Relaxed structures: Im-3m Li(100) on P6/mmm SrPd5(10-10)

10 cells of Li(100) on 5 of SrPd5(10-10), with [001] along [1-213]; the film is strained by +0.0% and −2.0% in the plane and +1.9% along its normal. The learned potential PET-MAD placed the film on the substrate, for up to three pairs of terminations. DFT then relaxed up to 6 Å on each side of the interface, with the rest of the substrate held and the rest of the film rigid, and the same atoms of each slab alone.

The interface (Li70Pd75Sr15), relaxed in r2SCAN+rVV10:
160
Lattice="4.3904 5.3874 0 -13.1712 10.7747 0 0 0 38.4" pbc="T T F"
Pd -2.196 5.386 7.446
Pd 2.195 5.386 7.446
Pd -10.977 10.773 7.446
Pd -6.586 10.773 7.446
Pd -2.196 10.773 7.446
Sr 0.002 2.694 7.591
Sr -8.779 8.082 7.591
Sr -4.389 8.082 7.591
Sr 0.002 8.082 7.591
Sr -8.779 13.469 7.591
Pd 0.001 -0.001 8.998
Pd -4.39 5.387 8.998
Pd 0.001 5.387 8.998
Pd -8.78 10.774 8.998
Pd -4.39 10.774 8.998
Pd -2.193 4.037 9.771
Pd 2.197 4.037 9.771
Pd -6.585 6.734 9.773
Pd -2.195 6.734 9.773
Pd 2.196 6.734 9.773
Pd -10.974 9.425 9.771
Pd -6.583 9.425 9.771
Pd -2.193 9.425 9.771
Pd -10.975 12.121 9.773
Pd -6.585 12.121 9.773
Pd 0.001 2.694 10.587
Pd -8.78 8.081 10.587
Pd -4.39 8.081 10.587
Pd 0.001 8.081 10.587
Pd -8.78 13.469 10.587
Sr 0.002 0.002 12.111
Pd -2.196 2.692 12.104
Pd 2.194 2.692 12.104
Sr -4.388 5.389 12.111
Sr 0.002 5.389 12.111
Pd -6.587 8.079 12.104
Pd -2.196 8.079 12.104
Sr -8.778 10.776 12.111
Sr -4.388 10.776 12.111
Pd -6.587 13.466 12.104
Pd 0 2.694 13.646
Pd -8.781 8.081 13.646
Pd -4.39 8.081 13.646
Pd 0 8.081 13.646
Pd -8.781 13.468 13.646
Pd -2.195 4.04 14.424
Pd 2.195 4.04 14.424
Pd -6.586 6.734 14.424
Pd -2.195 6.734 14.424
Pd 2.195 6.734 14.424
Pd -10.976 9.428 14.424
Pd -6.586 9.428 14.424
Pd -2.195 9.428 14.424
Pd -10.976 12.122 14.424
Pd -6.586 12.122 14.424
Pd -4.391 10.776 15.144
Pd -0.008 0.02 15.193
Pd -4.398 5.404 15.215
Pd 0.007 5.379 15.21
Pd -8.772 10.758 15.198
Pd -2.186 5.413 16.747
Sr -4.394 8.127 16.746
Sr 0.019 8.091 16.721
Pd -6.501 10.721 16.748
Pd -11 10.773 16.728
Pd -2.279 10.772 16.735
Sr -8.791 13.498 16.709
Sr 0 2.7 16.765
Pd 2.211 5.395 16.761
Sr -8.794 8.015 16.791
Pd -8.782 10.82 18.036
Pd -4.387 5.405 18.123
Pd -0.012 5.462 18.183
Pd -8.743 16.107 18.219
Pd -4.436 10.729 18.53
Pd -6.537 6.722 19.045
Pd -2.12 9.372 19.014
Pd -6.676 12.19 19
Pd -6.828 9.383 19.14
Pd -10.898 12.163 19.124
Pd -2.231 4.063 19.153
Pd 2.152 4.117 19.191
Pd 2.253 6.731 19.163
Pd -10.79 9.483 19.193
Pd -2.275 6.695 19.264
Pd 0.018 2.768 19.93
Pd 0.004 7.977 19.919
Pd -4.422 8.221 19.91
Pd -8.738 13.794 19.922
Pd -8.81 7.782 20.195
Li -8.565 11.272 20.369
Li 0.142 0.327 20.522
Li -4.734 5.267 20.495
Li -0.038 5.337 20.5
Li -5.691 10.603 20.814
Li -3.202 10.719 20.884
Li -2.203 2.72 21.23
Li -6.523 7.792 21.214
Li -6.669 13.267 21.224
Li -2.172 8.343 21.261
Li -10.839 13.296 21.261
Li -10.748 10.566 21.478
Li 2.27 5.334 21.587
Li -2.344 5.413 21.569
Li -8.093 9.39 22.213
Li 0.088 2.973 22.399
Li -4.376 7.542 22.354
Li -0.052 7.543 22.394
Li -8.629 14.206 22.431
Li -4.847 12.344 22.717
Li -4.742 4.753 23.841
Li -5.247 9.674 24.01
Li -12.738 11.285 24.015
Li -7.882 11.789 23.972
Li 0.037 5.277 24.12
Li -6.993 6.841 24.11
Li -2.167 2.603 24.245
Li -10.263 9.213 24.19
Li 2.513 3.138 24.278
Li -2.446 7.412 24.299
Li 0.271 2.887 25.925
Li -2.363 5.042 25.925
Li 2.466 5.581 25.925
Li -4.998 7.197 25.925
Li -0.168 7.736 25.925
Li -7.632 9.352 25.925
Li -2.803 9.891 25.925
Li -10.266 11.507 25.925
Li -5.437 12.046 25.925
Li -8.071 14.201 25.925
Li -2.147 2.62 27.641
Li -4.781 4.775 27.641
Li 0.048 5.314 27.641
Li -7.415 6.93 27.641
Li -2.586 7.469 27.641
Li -10.049 9.085 27.641
Li -5.22 9.624 27.641
Li -12.684 11.24 27.641
Li -7.854 11.779 27.641
Li -10.489 13.934 27.641
Li 0.267 2.894 29.358
Li -2.367 5.049 29.358
Li 2.462 5.588 29.358
Li -5.001 7.204 29.358
Li -0.172 7.743 29.358
Li -7.636 9.359 29.358
Li -2.806 9.898 29.358
Li -10.27 11.514 29.358
Li -5.44 12.053 29.358
Li -8.075 14.208 29.358
Li -2.151 2.628 31.241
Li -4.785 4.783 31.241
Li 0.044 5.321 31.241
Li -7.419 6.938 31.241
Li -2.59 7.476 31.241
Li -10.054 9.092 31.241
Li -5.224 9.631 31.241
Li -12.688 11.248 31.241
Li -7.858 11.786 31.241
Li -10.493 13.941 31.241

The strained slab of Im-3m Li(100) alone (Li70), relaxed in r2SCAN+rVV10:
70
Lattice="4.3904 5.3874 0 -13.1712 10.7747 0 0 0 24" pbc="T T F"
Li -2.157 2.599 6.466
Li -4.791 4.754 6.466
Li 0.039 5.293 6.466
Li -7.425 6.909 6.466
Li -2.596 7.448 6.466
Li -10.059 9.064 6.466
Li -5.23 9.603 6.466
Li -12.694 11.219 6.466
Li -7.864 11.758 6.466
Li -10.498 13.913 6.466
Li 0.259 2.867 8.396
Li -2.375 5.022 8.396
Li 2.454 5.56 8.396
Li -5.009 7.177 8.396
Li -0.18 7.715 8.396
Li -7.644 9.332 8.396
Li -2.814 9.87 8.396
Li -10.278 11.487 8.396
Li -5.448 12.025 8.396
Li -8.083 14.18 8.396
Li -2.154 2.596 10.225
Li -4.788 4.751 10.225
Li 0.041 5.289 10.225
Li -7.423 6.905 10.225
Li -2.593 7.444 10.225
Li -10.057 9.06 10.225
Li -5.227 9.599 10.225
Li -12.691 11.215 10.225
Li -7.862 11.754 10.225
Li -10.496 13.909 10.225
Li 0.262 2.863 12
Li -2.373 5.018 12
Li 2.457 5.557 12
Li -5.007 7.173 12
Li -0.177 7.712 12
Li -7.641 9.328 12
Li -2.812 9.867 12
Li -10.275 11.483 12
Li -5.446 12.022 12
Li -8.08 14.177 12
Li -2.156 2.596 13.716
Li -4.79 4.751 13.716
Li 0.039 5.29 13.716
Li -7.424 6.906 13.716
Li -2.595 7.445 13.716
Li -10.059 9.061 13.716
Li -5.229 9.6 13.716
Li -12.693 11.216 13.716
Li -7.863 11.755 13.716
Li -10.498 13.909 13.716
Li 0.258 2.87 15.434
Li -2.376 5.025 15.434
Li 2.453 5.564 15.434
Li -5.011 7.18 15.434
Li -0.181 7.719 15.434
Li -7.645 9.335 15.434
Li -2.815 9.874 15.434
Li -10.279 11.49 15.434
Li -5.449 12.029 15.434
Li -8.084 14.184 15.434
Li -2.16 2.604 17.316
Li -4.794 4.759 17.316
Li 0.035 5.297 17.316
Li -7.428 6.914 17.316
Li -2.599 7.452 17.316
Li -10.063 9.069 17.316
Li -5.233 9.607 17.316
Li -12.697 11.224 17.316
Li -7.867 11.762 17.316
Li -10.502 13.917 17.316
